Relaxed structures from a DFT study of an adlayer of atomic I on Si-terminated Mo3Si(110)

They can include metastable forms and reference structures, such as a clean host or a free molecule. Learned potentials proposed many of the starting structures, and made any amorphous part.

A slab (IMo48Si24), relaxed in rev-vdW-DF2 with the first 32 atoms held:
73
Lattice="11.9807 0 0 -3.9936 11.2955 0 0 0 22.5" pbc="T T F"
Si 5.99 0 6
Si 9.984 1.412 6
Si 1.997 2.824 6
Si 5.99 4.236 6
Si -1.997 5.648 6
Si 1.997 7.06 6
Si 5.99 8.472 6
Si -1.997 9.884 6
Mo 0.499 0.706 6.865
Mo 3.494 0.706 6.865
Mo -0.499 3.53 6.865
Mo 8.486 3.53 6.865
Mo 4.493 6.354 6.865
Mo 7.488 6.354 6.865
Mo 0.499 9.178 6.865
Mo 3.494 9.178 6.865
Mo 7.987 0.706 7.729
Mo 5.99 2.118 7.729
Mo 3.994 3.53 7.729
Mo 1.997 4.942 7.729
Mo 0 6.354 7.729
Mo -1.997 7.766 7.729
Mo 7.987 9.178 7.729
Mo 5.99 10.589 7.729
Mo 1.498 2.118 8.594
Mo 10.483 2.118 8.594
Mo 6.489 4.942 8.594
Mo 9.485 4.942 8.594
Mo 2.496 7.766 8.594
Mo 5.491 7.766 8.594
Mo -1.498 10.589 8.594
Mo 1.498 10.589 8.594
Si 0.002 0.002 9.448
Si 3.983 1.399 9.435
Si 7.998 2.838 9.444
Si -0.011 4.227 9.435
Si 4.003 5.661 9.436
Si 7.978 7.046 9.441
Si 0.005 8.483 9.438
Si 3.985 9.871 9.44
Mo 9.44 0.622 10.317
Mo 6.546 0.794 10.312
Mo 5.431 3.445 10.316
Mo 2.558 3.616 10.316
Mo 1.436 6.268 10.319
Mo -1.44 6.438 10.319
Mo -2.568 9.106 10.323
Mo 6.554 9.255 10.314
Mo 0.006 2.127 11.135
Mo 1.996 0.712 11.156
Mo 9.989 3.527 11.171
Mo 7.985 4.935 11.166
Mo 5.986 6.35 11.16
Mo 3.99 7.755 11.16
Mo 1.988 9.169 11.158
Mo -0.002 10.589 11.162
Mo 4.432 10.506 12.046
Mo 4.45 2.054 12.102
Mo 7.533 2.165 12.118
Mo 0.455 4.878 12.108
Mo 3.54 5.004 12.107
Mo 8.427 7.691 12.1
Mo -0.457 7.827 12.11
Mo 7.59 10.719 12.153
Si 6.037 0.058 12.682
Si 9.932 1.379 12.724
Si 2.036 2.884 12.686
Si 5.948 4.167 12.69
Si -1.956 5.715 12.689
Si 1.95 6.992 12.691
Si 6.045 8.552 12.684
Si -2.038 9.811 12.694
I 11.284 0.474 14.89

A slab (I2Mo48Si24), relaxed in rev-vdW-DF2 with the first 32 atoms held:
74
Lattice="11.9807 0 0 -3.9936 11.2955 0 0 0 22.5" pbc="T T F"
Si 5.99 0 6
Si 9.984 1.412 6
Si 1.997 2.824 6
Si 5.99 4.236 6
Si -1.997 5.648 6
Si 1.997 7.06 6
Si 5.99 8.472 6
Si -1.997 9.884 6
Mo 0.499 0.706 6.865
Mo 3.494 0.706 6.865
Mo -0.499 3.53 6.865
Mo 8.486 3.53 6.865
Mo 4.493 6.354 6.865
Mo 7.488 6.354 6.865
Mo 0.499 9.178 6.865
Mo 3.494 9.178 6.865
Mo 7.987 0.706 7.729
Mo 5.99 2.118 7.729
Mo 3.994 3.53 7.729
Mo 1.997 4.942 7.729
Mo 0 6.354 7.729
Mo -1.997 7.766 7.729
Mo 7.987 9.178 7.729
Mo 5.99 10.589 7.729
Mo 1.498 2.118 8.594
Mo 10.483 2.118 8.594
Mo 6.489 4.942 8.594
Mo 9.485 4.942 8.594
Mo 2.496 7.766 8.594
Mo 5.491 7.766 8.594
Mo -1.498 10.589 8.594
Mo 1.498 10.589 8.594
Si 0.006 0.012 9.446
Si 3.984 1.405 9.438
Si 7.989 2.827 9.444
Si -0.01 4.223 9.439
Si 3.999 5.66 9.446
Si 7.978 7.053 9.438
Si 0.001 8.475 9.445
Si 3.983 9.87 9.439
Mo 9.412 0.634 10.322
Mo 6.557 0.785 10.312
Mo 5.445 3.446 10.319
Mo 2.549 3.618 10.315
Mo 1.425 6.282 10.322
Mo -1.431 6.433 10.311
Mo -2.542 9.093 10.319
Mo 6.543 9.265 10.315
Mo 7.989 4.941 11.132
Mo 0.002 10.589 11.132
Mo 1.993 0.696 11.166
Mo -0.004 2.112 11.166
Mo 9.979 3.532 11.153
Mo 5.987 6.343 11.166
Mo 3.989 7.759 11.166
Mo 1.991 9.18 11.153
Mo 4.432 2.034 12.048
Mo 8.425 7.682 12.048
Mo 0.441 4.868 12.098
Mo 3.536 4.986 12.123
Mo 4.435 10.516 12.098
Mo 7.53 10.634 12.123
Mo 7.59 2.246 12.152
Mo -0.396 7.896 12.153
Si 6.041 0.077 12.682
Si 9.945 1.335 12.696
Si 2.039 2.886 12.685
Si 5.936 4.2 12.728
Si -1.946 5.725 12.682
Si 1.958 6.982 12.696
Si 6.033 8.534 12.685
Si -2.051 9.848 12.728
I 7.282 3.294 14.888
I -0.705 8.937 14.889

A slab (I2Mo48Si24), relaxed in rev-vdW-DF2 with the first 32 atoms held:
74
Lattice="11.9807 0 0 -3.9936 11.2955 0 0 0 22.5" pbc="T T F"
Si 5.99 0 6
Si 9.984 1.412 6
Si 1.997 2.824 6
Si 5.99 4.236 6
Si -1.997 5.648 6
Si 1.997 7.06 6
Si 5.99 8.472 6
Si -1.997 9.884 6
Mo 0.499 0.706 6.865
Mo 3.494 0.706 6.865
Mo -0.499 3.53 6.865
Mo 8.486 3.53 6.865
Mo 4.493 6.354 6.865
Mo 7.488 6.354 6.865
Mo 0.499 9.178 6.865
Mo 3.494 9.178 6.865
Mo 7.987 0.706 7.729
Mo 5.99 2.118 7.729
Mo 3.994 3.53 7.729
Mo 1.997 4.942 7.729
Mo 0 6.354 7.729
Mo -1.997 7.766 7.729
Mo 7.987 9.178 7.729
Mo 5.99 10.589 7.729
Mo 1.498 2.118 8.594
Mo 10.483 2.118 8.594
Mo 6.489 4.942 8.594
Mo 9.485 4.942 8.594
Mo 2.496 7.766 8.594
Mo 5.491 7.766 8.594
Mo -1.498 10.589 8.594
Mo 1.498 10.589 8.594
Si 0.009 0.012 9.437
Si 3.984 1.402 9.434
Si 7.99 2.836 9.429
Si -0.002 4.237 9.448
Si 3.999 5.66 9.438
Si 0.011 8.483 9.441
Si 3.985 9.868 9.443
Si 7.986 7.055 9.455
Mo 9.42 0.619 10.312
Mo 6.551 0.792 10.317
Mo 5.43 3.443 10.319
Mo 2.541 3.623 10.325
Mo 1.446 6.271 10.318
Mo -1.448 6.43 10.324
Mo -2.551 9.092 10.31
Mo 6.556 9.247 10.318
Mo 9.975 3.52 11.133
Mo 5.99 6.346 11.136
Mo 2.006 0.714 11.157
Mo -0.001 2.126 11.152
Mo 7.982 4.931 11.16
Mo 4.001 7.766 11.168
Mo 2.012 9.187 11.161
Mo 0.008 10.606 11.153
Mo -0.434 7.873 12.041
Mo 7.547 10.674 12.045
Mo 4.451 2.056 12.113
Mo 7.532 2.176 12.107
Mo 3.544 5.02 12.106
Mo 4.466 10.533 12.123
Mo 0.415 4.807 12.152
Mo 8.417 7.627 12.168
Si 6.044 0.064 12.692
Si 9.946 1.354 12.681
Si 2.053 2.889 12.697
Si 5.941 4.179 12.688
Si -1.988 5.696 12.724
Si 1.934 6.985 12.687
Si 6.01 8.529 12.725
Si -2.049 9.806 12.68
I -0.719 4.798 14.895
I 7.326 7.576 14.889

A slab (I2Mo48Si24), relaxed in rev-vdW-DF2 with the first 32 atoms held:
74
Lattice="11.9807 0 0 -3.9936 11.2955 0 0 0 22.5" pbc="T T F"
Si 5.99 0 6
Si 9.984 1.412 6
Si 1.997 2.824 6
Si 5.99 4.236 6
Si -1.997 5.648 6
Si 1.997 7.06 6
Si 5.99 8.472 6
Si -1.997 9.884 6
Mo 0.499 0.706 6.865
Mo 3.494 0.706 6.865
Mo -0.499 3.53 6.865
Mo 8.486 3.53 6.865
Mo 4.493 6.354 6.865
Mo 7.488 6.354 6.865
Mo 0.499 9.178 6.865
Mo 3.494 9.178 6.865
Mo 7.987 0.706 7.729
Mo 5.99 2.118 7.729
Mo 3.994 3.53 7.729
Mo 1.997 4.942 7.729
Mo 0 6.354 7.729
Mo -1.997 7.766 7.729
Mo 7.987 9.178 7.729
Mo 5.99 10.589 7.729
Mo 1.498 2.118 8.594
Mo 10.483 2.118 8.594
Mo 6.489 4.942 8.594
Mo 9.485 4.942 8.594
Mo 2.496 7.766 8.594
Mo 5.491 7.766 8.594
Mo -1.498 10.589 8.594
Mo 1.498 10.589 8.594
Si 3.985 1.399 9.432
Si 7.997 2.838 9.443
Si -0.01 4.228 9.438
Si 4.003 5.662 9.443
Si 7.977 7.045 9.445
Si 3.99 9.871 9.438
Si -0.004 8.472 9.45
Si -3.992 11.292 9.45
Mo 9.439 0.62 10.318
Mo 6.547 0.797 10.311
Mo 5.431 3.445 10.316
Mo 2.563 3.614 10.311
Mo 1.432 6.282 10.318
Mo -1.45 6.438 10.316
Mo -2.551 9.099 10.328
Mo 6.553 9.251 10.316
Mo 0.001 2.117 11.132
Mo 1.995 9.178 11.132
Mo 1.998 0.713 11.154
Mo 9.979 3.52 11.169
Mo 7.982 4.93 11.163
Mo 5.981 6.345 11.163
Mo 3.986 7.758 11.169
Mo 0.006 10.593 11.154
Mo 0.441 4.857 12.049
Mo 4.432 10.506 12.049
Mo 4.451 2.058 12.101
Mo 7.53 2.164 12.123
Mo 3.524 4.997 12.123
Mo 8.424 7.677 12.097
Mo -0.416 7.904 12.156
Mo 7.59 10.714 12.156
Si 6.037 0.051 12.681
Si 9.927 1.375 12.727
Si 2.03 2.885 12.681
Si 5.943 4.168 12.692
Si -1.943 5.73 12.687
Si 1.981 6.994 12.727
Si 6.05 8.55 12.687
Si -2.044 9.817 12.697
I 11.275 0.472 14.89
I 0.681 7.964 14.89

A slab (I2Mo48Si24), relaxed in rev-vdW-DF2 with the first 32 atoms held:
74
Lattice="11.9807 0 0 -3.9936 11.2955 0 0 0 22.5" pbc="T T F"
Si 5.99 0 6
Si 9.984 1.412 6
Si 1.997 2.824 6
Si 5.99 4.236 6
Si -1.997 5.648 6
Si 1.997 7.06 6
Si 5.99 8.472 6
Si -1.997 9.884 6
Mo 0.499 0.706 6.865
Mo 3.494 0.706 6.865
Mo -0.499 3.53 6.865
Mo 8.486 3.53 6.865
Mo 4.493 6.354 6.865
Mo 7.488 6.354 6.865
Mo 0.499 9.178 6.865
Mo 3.494 9.178 6.865
Mo 7.987 0.706 7.729
Mo 5.99 2.118 7.729
Mo 3.994 3.53 7.729
Mo 1.997 4.942 7.729
Mo 0 6.354 7.729
Mo -1.997 7.766 7.729
Mo 7.987 9.178 7.729
Mo 5.99 10.589 7.729
Mo 1.498 2.118 8.594
Mo 10.483 2.118 8.594
Mo 6.489 4.942 8.594
Mo 9.485 4.942 8.594
Mo 2.496 7.766 8.594
Mo 5.491 7.766 8.594
Mo -1.498 10.589 8.594
Mo 1.498 10.589 8.594
Si 0.012 0.012 9.446
Si 3.984 1.403 9.432
Si 7.996 2.838 9.433
Si -0.009 4.228 9.441
Si 3.992 5.661 9.434
Si 7.987 7.058 9.446
Si 3.983 9.869 9.442
Si 0.002 8.477 9.45
Mo 9.42 0.623 10.311
Mo 6.552 0.79 10.315
Mo 5.43 3.442 10.317
Mo 2.554 3.617 10.32
Mo 1.422 6.288 10.325
Mo -1.452 6.443 10.319
Mo -2.532 9.087 10.321
Mo 6.552 9.25 10.313
Mo 5.977 6.337 11.127
Mo 0.01 10.603 11.137
Mo 2.012 0.717 11.165
Mo 0.004 2.126 11.16
Mo 9.978 3.527 11.159
Mo 7.979 4.932 11.155
Mo 3.998 7.762 11.171
Mo 2.004 9.187 11.161
Mo 4.452 2.057 12.11
Mo 7.532 2.176 12.103
Mo 0.443 4.872 12.104
Mo 3.539 5.004 12.111
Mo 8.388 7.614 12.112
Mo 4.468 10.532 12.116
Mo 7.547 10.665 12.052
Mo -0.385 7.909 12.161
Si 6.038 0.059 12.689
Si 9.947 1.345 12.684
Si 2.043 2.897 12.692
Si 5.948 4.178 12.689
Si -1.929 5.723 12.685
Si 1.956 6.989 12.697
Si 6.011 8.529 12.723
Si -2.058 9.856 12.709
I 7.328 7.549 14.857
I -0.684 8.911 14.877

A slab (I3Mo48Si24), relaxed in rev-vdW-DF2 with the first 32 atoms held:
75
Lattice="11.9807 0 0 -3.9936 11.2955 0 0 0 22.5" pbc="T T F"
Si 5.99 0 6
Si 9.984 1.412 6
Si 1.997 2.824 6
Si 5.99 4.236 6
Si -1.997 5.648 6
Si 1.997 7.06 6
Si 5.99 8.472 6
Si -1.997 9.884 6
Mo 0.499 0.706 6.865
Mo 3.494 0.706 6.865
Mo -0.499 3.53 6.865
Mo 8.486 3.53 6.865
Mo 4.493 6.354 6.865
Mo 7.488 6.354 6.865
Mo 0.499 9.178 6.865
Mo 3.494 9.178 6.865
Mo 7.987 0.706 7.729
Mo 5.99 2.118 7.729
Mo 3.994 3.53 7.729
Mo 1.997 4.942 7.729
Mo 0 6.354 7.729
Mo -1.997 7.766 7.729
Mo 7.987 9.178 7.729
Mo 5.99 10.589 7.729
Mo 1.498 2.118 8.594
Mo 10.483 2.118 8.594
Mo 6.489 4.942 8.594
Mo 9.485 4.942 8.594
Mo 2.496 7.766 8.594
Mo 5.491 7.766 8.594
Mo -1.498 10.589 8.594
Mo 1.498 10.589 8.594
Si 0.011 0.007 9.448
Si 3.985 1.397 9.438
Si 7.987 2.829 9.443
Si -0.003 4.23 9.438
Si 3.997 5.659 9.443
Si 7.984 7.055 9.447
Si 0.005 8.476 9.446
Si 3.989 9.871 9.444
Mo 9.416 0.637 10.314
Mo 6.541 0.795 10.311
Mo 5.446 3.436 10.32
Mo 2.563 3.611 10.315
Mo 1.431 6.285 10.322
Mo -1.464 6.455 10.316
Mo -2.528 9.079 10.318
Mo 6.559 9.242 10.315
Mo 9.984 3.533 11.129
Mo 7.986 4.939 11.149
Mo 5.977 6.338 11.138
Mo 2.002 9.183 11.136
Mo 2.002 0.709 11.161
Mo -0.004 2.121 11.161
Mo 3.991 7.756 11.178
Mo 0.005 10.589 11.153
Mo 4.445 2.041 12.101
Mo 7.572 2.256 12.148
Mo 0.443 4.859 12.054
Mo 3.52 4.997 12.126
Mo 4.453 10.506 12.056
Mo 7.525 10.667 12.06
Mo 8.394 7.613 12.151
Mo -0.41 7.921 12.153
Si 6.053 0.071 12.685
Si 9.968 1.35 12.724
Si 2.046 2.888 12.688
Si 5.931 4.18 12.694
Si -1.928 5.715 12.682
Si 1.972 7 12.731
Si 6.014 8.53 12.727
Si -2.074 9.815 12.687
I 8.684 2.34 14.881
I 7.321 7.539 14.884
I 0.647 7.948 14.89

A slab (I3Mo48Si24), relaxed in rev-vdW-DF2 with the first 32 atoms held:
75
Lattice="11.9807 0 0 -3.9936 11.2955 0 0 0 22.5" pbc="T T F"
Si 5.99 0 6
Si 9.984 1.412 6
Si 1.997 2.824 6
Si 5.99 4.236 6
Si -1.997 5.648 6
Si 1.997 7.06 6
Si 5.99 8.472 6
Si -1.997 9.884 6
Mo 0.499 0.706 6.865
Mo 3.494 0.706 6.865
Mo -0.499 3.53 6.865
Mo 8.486 3.53 6.865
Mo 4.493 6.354 6.865
Mo 7.488 6.354 6.865
Mo 0.499 9.178 6.865
Mo 3.494 9.178 6.865
Mo 7.987 0.706 7.729
Mo 5.99 2.118 7.729
Mo 3.994 3.53 7.729
Mo 1.997 4.942 7.729
Mo 0 6.354 7.729
Mo -1.997 7.766 7.729
Mo 7.987 9.178 7.729
Mo 5.99 10.589 7.729
Mo 1.498 2.118 8.594
Mo 10.483 2.118 8.594
Mo 6.489 4.942 8.594
Mo 9.485 4.942 8.594
Mo 2.496 7.766 8.594
Mo 5.491 7.766 8.594
Mo -1.498 10.589 8.594
Mo 1.498 10.589 8.594
Si 3.985 1.398 9.431
Si 7.996 2.839 9.441
Si -0.013 4.235 9.438
Si 3.999 5.662 9.439
Si 3.992 9.869 9.444
Si -3.991 11.289 9.45
Si 7.981 7.054 9.451
Si -0.004 8.473 9.452
Mo 9.436 0.622 10.313
Mo 6.546 0.797 10.31
Mo 5.432 3.444 10.315
Mo 2.564 3.615 10.312
Mo 1.429 6.284 10.319
Mo -1.472 6.453 10.32
Mo -2.546 9.092 10.324
Mo 6.564 9.238 10.323
Mo 0.007 2.127 11.124
Mo 5.975 6.336 11.141
Mo 1.999 9.18 11.135
Mo 2.005 0.719 11.15
Mo 9.98 3.519 11.167
Mo 7.979 4.928 11.16
Mo 3.985 7.751 11.178
Mo 0.008 10.596 11.154
Mo 4.453 2.06 12.102
Mo 7.532 2.16 12.121
Mo 0.444 4.86 12.054
Mo 3.521 4.996 12.125
Mo 4.444 10.509 12.056
Mo 7.595 10.731 12.115
Mo 8.384 7.598 12.162
Mo -0.409 7.916 12.157
Si 6.042 0.052 12.683
Si 9.932 1.371 12.727
Si 2.032 2.884 12.683
Si 5.944 4.172 12.692
Si -1.927 5.719 12.687
Si 1.969 6.993 12.732
Si 6.005 8.538 12.713
Si -2.057 9.806 12.684
I 11.291 0.463 14.858
I 7.379 7.571 14.881
I 0.654 7.958 14.892

A slab (I3Mo48Si24), relaxed in rev-vdW-DF2 with the first 32 atoms held:
75
Lattice="11.9807 0 0 -3.9936 11.2955 0 0 0 22.5" pbc="T T F"
Si 5.99 0 6
Si 9.984 1.412 6
Si 1.997 2.824 6
Si 5.99 4.236 6
Si -1.997 5.648 6
Si 1.997 7.06 6
Si 5.99 8.472 6
Si -1.997 9.884 6
Mo 0.499 0.706 6.865
Mo 3.494 0.706 6.865
Mo -0.499 3.53 6.865
Mo 8.486 3.53 6.865
Mo 4.493 6.354 6.865
Mo 7.488 6.354 6.865
Mo 0.499 9.178 6.865
Mo 3.494 9.178 6.865
Mo 7.987 0.706 7.729
Mo 5.99 2.118 7.729
Mo 3.994 3.53 7.729
Mo 1.997 4.942 7.729
Mo 0 6.354 7.729
Mo -1.997 7.766 7.729
Mo 7.987 9.178 7.729
Mo 5.99 10.589 7.729
Mo 1.498 2.118 8.594
Mo 10.483 2.118 8.594
Mo 6.489 4.942 8.594
Mo 9.485 4.942 8.594
Mo 2.496 7.766 8.594
Mo 5.491 7.766 8.594
Mo -1.498 10.589 8.594
Mo 1.498 10.589 8.594
Si 0.001 0.008 9.448
Si 3.983 1.403 9.443
Si 7.995 2.835 9.443
Si -0.002 4.236 9.442
Si 4.003 5.661 9.436
Si 7.978 7.052 9.448
Si -0.001 8.483 9.436
Si 3.993 9.883 9.441
Mo 9.446 0.611 10.322
Mo 6.551 0.781 10.313
Mo 5.426 3.45 10.313
Mo 2.543 3.622 10.32
Mo 1.446 6.263 10.311
Mo -1.435 6.426 10.32
Mo -2.575 9.114 10.32
Mo 6.534 9.268 10.318
Mo 0.005 2.13 11.134
Mo 9.991 3.534 11.142
Mo 1.991 9.168 11.124
Mo 2.004 0.718 11.161
Mo 7.993 4.946 11.169
Mo 5.99 6.356 11.161
Mo 3.988 7.762 11.15
Mo 0.009 10.597 11.165
Mo -0.439 7.856 12.048
Mo 4.468 2.065 12.122
Mo 7.545 2.196 12.054
Mo 3.544 5.02 12.099
Mo 8.446 7.703 12.116
Mo 4.388 10.427 12.115
Mo 0.418 4.812 12.15
Mo 7.604 10.723 12.152
Si 6.013 0.063 12.725
Si 9.921 1.394 12.703
Si 2.053 2.886 12.696
Si 5.945 4.173 12.687
Si -1.983 5.721 12.728
Si 1.943 6.989 12.683
Si 6.062 8.542 12.687
Si -2.032 9.813 12.693
I 11.273 0.445 14.856
I -0.688 4.784 14.887
I 3.342 10.378 14.857

A slab (I4Mo48Si24), relaxed in rev-vdW-DF2 with the first 32 atoms held:
76
Lattice="11.9807 0 0 -3.9936 11.2955 0 0 0 22.5" pbc="T T F"
Si 5.99 0 6
Si 9.984 1.412 6
Si 1.997 2.824 6
Si 5.99 4.236 6
Si -1.997 5.648 6
Si 1.997 7.06 6
Si 5.99 8.472 6
Si -1.997 9.884 6
Mo 0.499 0.706 6.865
Mo 3.494 0.706 6.865
Mo -0.499 3.53 6.865
Mo 8.486 3.53 6.865
Mo 4.493 6.354 6.865
Mo 7.488 6.354 6.865
Mo 0.499 9.178 6.865
Mo 3.494 9.178 6.865
Mo 7.987 0.706 7.729
Mo 5.99 2.118 7.729
Mo 3.994 3.53 7.729
Mo 1.997 4.942 7.729
Mo 0 6.354 7.729
Mo -1.997 7.766 7.729
Mo 7.987 9.178 7.729
Mo 5.99 10.589 7.729
Mo 1.498 2.118 8.594
Mo 10.483 2.118 8.594
Mo 6.489 4.942 8.594
Mo 9.485 4.942 8.594
Mo 2.496 7.766 8.594
Mo 5.491 7.766 8.594
Mo -1.498 10.589 8.594
Mo 1.498 10.589 8.594
Si 0.004 0.008 9.445
Si 3.99 1.406 9.444
Si 7.99 2.83 9.444
Si -0.004 4.228 9.445
Si 3.998 5.656 9.445
Si 7.984 7.053 9.443
Si 0.003 8.478 9.444
Si 3.989 9.876 9.445
Mo 9.412 0.64 10.315
Mo 6.522 0.808 10.316
Mo 5.458 3.428 10.316
Mo 2.568 3.595 10.315
Mo 1.425 6.288 10.315
Mo -1.465 6.456 10.316
Mo -2.529 9.076 10.316
Mo 6.562 9.243 10.315
Mo 1.992 0.699 11.135
Mo 9.989 3.537 11.134
Mo 7.987 4.941 11.148
Mo 5.986 6.347 11.134
Mo 2.002 9.184 11.134
Mo 0.001 10.589 11.148
Mo 0 2.118 11.173
Mo 3.994 7.766 11.174
Mo 0.461 4.861 12.062
Mo 3.531 5.022 12.062
Mo 4.455 10.509 12.062
Mo 7.524 10.67 12.062
Mo 4.402 1.964 12.153
Mo 7.576 2.272 12.152
Mo 8.397 7.612 12.152
Mo -0.411 7.919 12.152
Si 6.067 0.064 12.686
Si 9.956 1.351 12.727
Si 2.024 2.886 12.727
Si 5.913 4.171 12.685
Si -1.921 5.712 12.685
Si 1.969 6.998 12.728
Si 6.018 8.533 12.728
Si -2.074 9.819 12.685
I 3.332 1.903 14.884
I 8.649 2.336 14.883
I 7.32 7.552 14.883
I 0.663 7.982 14.883

A slab (I4Mo48Si24), relaxed in rev-vdW-DF2 with the first 32 atoms held:
76
Lattice="11.9807 0 0 -3.9936 11.2955 0 0 0 22.5" pbc="T T F"
Si 5.99 0 6
Si 9.984 1.412 6
Si 1.997 2.824 6
Si 5.99 4.236 6
Si -1.997 5.648 6
Si 1.997 7.06 6
Si 5.99 8.472 6
Si -1.997 9.884 6
Mo 0.499 0.706 6.865
Mo 3.494 0.706 6.865
Mo -0.499 3.53 6.865
Mo 8.486 3.53 6.865
Mo 4.493 6.354 6.865
Mo 7.488 6.354 6.865
Mo 0.499 9.178 6.865
Mo 3.494 9.178 6.865
Mo 7.987 0.706 7.729
Mo 5.99 2.118 7.729
Mo 3.994 3.53 7.729
Mo 1.997 4.942 7.729
Mo 0 6.354 7.729
Mo -1.997 7.766 7.729
Mo 7.987 9.178 7.729
Mo 5.99 10.589 7.729
Mo 1.498 2.118 8.594
Mo 10.483 2.118 8.594
Mo 6.489 4.942 8.594
Mo 9.485 4.942 8.594
Mo 2.496 7.766 8.594
Mo 5.491 7.766 8.594
Mo -1.498 10.589 8.594
Mo 1.498 10.589 8.594
Si 3.988 1.4 9.432
Si 7.989 2.829 9.45
Si -0.012 4.237 9.433
Si 4 5.663 9.447
Si -0.003 8.473 9.447
Si 3.992 9.867 9.445
Si 7.984 11.287 9.45
Si 7.978 7.058 9.451
Mo 9.426 0.632 10.317
Mo 6.551 0.788 10.306
Mo 5.448 3.442 10.319
Mo 2.56 3.621 10.304
Mo 1.428 6.285 10.319
Mo -1.468 6.455 10.319
Mo -2.547 9.092 10.325
Mo 6.559 9.237 10.329
Mo 1.996 0.711 11.144
Mo 0.006 2.129 11.12
Mo 7.987 4.941 11.134
Mo 1.995 9.176 11.13
Mo 0.004 10.585 11.149
Mo 9.982 3.53 11.155
Mo 5.979 6.333 11.157
Mo 3.982 7.745 11.184
Mo 4.429 2.03 12.041
Mo 0.443 4.858 12.052
Mo 3.519 4.978 12.136
Mo 4.425 10.497 12.051
Mo 7.594 10.733 12.116
Mo 7.597 2.22 12.162
Mo 8.389 7.603 12.163
Mo -0.409 7.919 12.159
Si 6.051 0.069 12.681
Si 9.94 1.377 12.724
Si 2.035 2.88 12.678
Si 5.932 4.201 12.725
Si -1.93 5.72 12.687
Si 1.97 6.987 12.735
Si 5.998 8.544 12.718
Si -2.059 9.806 12.686
I 11.24 0.483 14.865
I 7.26 3.271 14.873
I 7.366 7.602 14.879
I 0.657 7.956 14.891

A slab (I4Mo48Si24), relaxed in rev-vdW-DF2 with the first 32 atoms held:
76
Lattice="11.9807 0 0 -3.9936 11.2955 0 0 0 22.5" pbc="T T F"
Si 5.99 0 6
Si 9.984 1.412 6
Si 1.997 2.824 6
Si 5.99 4.236 6
Si -1.997 5.648 6
Si 1.997 7.06 6
Si 5.99 8.472 6
Si -1.997 9.884 6
Mo 0.499 0.706 6.865
Mo 3.494 0.706 6.865
Mo -0.499 3.53 6.865
Mo 8.486 3.53 6.865
Mo 4.493 6.354 6.865
Mo 7.488 6.354 6.865
Mo 0.499 9.178 6.865
Mo 3.494 9.178 6.865
Mo 7.987 0.706 7.729
Mo 5.99 2.118 7.729
Mo 3.994 3.53 7.729
Mo 1.997 4.942 7.729
Mo 0 6.354 7.729
Mo -1.997 7.766 7.729
Mo 7.987 9.178 7.729
Mo 5.99 10.589 7.729
Mo 1.498 2.118 8.594
Mo 10.483 2.118 8.594
Mo 6.489 4.942 8.594
Mo 9.485 4.942 8.594
Mo 2.496 7.766 8.594
Mo 5.491 7.766 8.594
Mo -1.498 10.589 8.594
Mo 1.498 10.589 8.594
Si 0.001 0.01 9.445
Si 3.982 1.407 9.445
Si 7.996 2.837 9.45
Si -0.006 4.234 9.444
Si 3.997 5.653 9.443
Si 7.984 7.05 9.446
Si -0.002 8.477 9.437
Si 3.995 9.881 9.439
Mo 9.448 0.611 10.323
Mo 6.555 0.779 10.305
Mo 5.418 3.467 10.314
Mo 2.531 3.629 10.317
Mo 1.463 6.252 10.315
Mo -1.433 6.423 10.322
Mo -2.576 9.112 10.319
Mo 6.535 9.271 10.318
Mo 0.003 2.128 11.133
Mo 9.985 3.531 11.15
Mo 5.998 6.366 11.134
Mo 3.992 7.761 11.145
Mo 1.99 9.168 11.121
Mo 1.995 0.708 11.157
Mo 7.987 4.95 11.181
Mo 0.005 10.587 11.159
Mo 4.457 2.038 12.059
Mo 7.525 2.194 12.057
Mo 8.446 7.701 12.12
Mo -0.442 7.852 12.056
Mo 4.387 10.427 12.112
Mo 0.412 4.794 12.153
Mo 3.583 5.095 12.151
Mo 7.604 10.722 12.155
Si 6.016 0.065 12.722
Si 9.911 1.394 12.707
Si 2.071 2.893 12.688
Si 5.965 4.172 12.728
Si -1.973 5.72 12.732
Si 1.93 6.996 12.681
Si 6.061 8.536 12.686
Si -2.035 9.809 12.695
I 11.255 0.439 14.855
I -0.655 4.788 14.892
I 4.657 5.17 14.88
I 3.326 10.339 14.851
